Relaxed structures: TiNBr on HgI2

In the stack, the two sheets are strained by up to about 3% to share a cell.

The stack (Br18Hg6I12N18Ti18), relaxed in r2SCAN+rVV10:
72
Lattice="9.9071 0 0 3.6221 11.7342 0 0 0 26.6896" pbc="T T F"
I 1.951 0.977 7.01
I 5.863 2.935 7.011
I 9.765 4.889 7.012
I 3.766 6.846 7.012
I 7.668 8.798 7.012
I 11.579 10.756 7.011
Hg 0 0 8.811
Hg 3.905 1.957 8.8
Hg 7.815 3.912 8.814
Hg 1.811 5.868 8.805
Hg 5.716 7.822 8.815
Hg 9.626 9.775 8.803
I 8.572 11.731 10.547
I 8.862 1.958 10.579
I 2.868 3.91 10.556
I 6.767 5.869 10.586
I 10.668 7.82 10.565
I 4.666 9.781 10.583
Br 1.965 0.171 14.182
Br 5.268 0.171 14.209
Br 8.566 0.162 14.188
Br 2.06 4.084 14.204
Br 5.368 4.08 14.185
Br 8.672 4.085 14.186
Br 5.48 7.988 14.187
Br 8.78 7.992 14.186
Br 12.089 7.992 14.193
Ti 0.309 0.17 16.179
Ti 3.611 0.17 16.185
Ti 6.914 0.171 16.187
Ti 3.718 4.082 16.184
Ti 7.019 4.082 16.18
Ti 10.321 4.082 16.186
Ti 3.823 7.994 16.182
Ti 7.127 7.993 16.18
Ti 10.428 7.993 16.18
N 3.666 2.126 16.592
N 6.968 2.125 16.591
N 10.27 2.125 16.591
N 3.772 6.037 16.591
N 7.074 6.038 16.59
N 10.377 6.038 16.591
N 3.879 9.949 16.591
N 7.181 9.949 16.591
N 10.483 9.948 16.592
N 1.959 0.17 17.308
N 5.263 0.17 17.313
N 8.569 0.17 17.308
N 2.067 4.081 17.312
N 5.371 4.082 17.308
N 8.67 4.081 17.308
N 5.478 7.993 17.307
N 8.779 7.993 17.307
N 12.081 7.994 17.308
Ti 2.013 2.125 17.718
Ti 5.315 2.126 17.719
Ti 8.618 2.126 17.718
Ti 2.119 6.038 17.718
Ti 5.422 6.038 17.717
Ti 8.723 6.038 17.717
Ti 5.528 9.949 17.718
Ti 8.831 9.949 17.719
Ti 12.134 9.949 17.718
Br 3.667 2.126 19.709
Br 6.969 2.126 19.708
Br 10.272 2.126 19.708
Br 3.772 6.036 19.707
Br 7.075 6.036 19.707
Br 10.377 6.036 19.707
Br 3.88 9.949 19.707
Br 7.182 9.949 19.708
Br 10.485 9.949 19.708
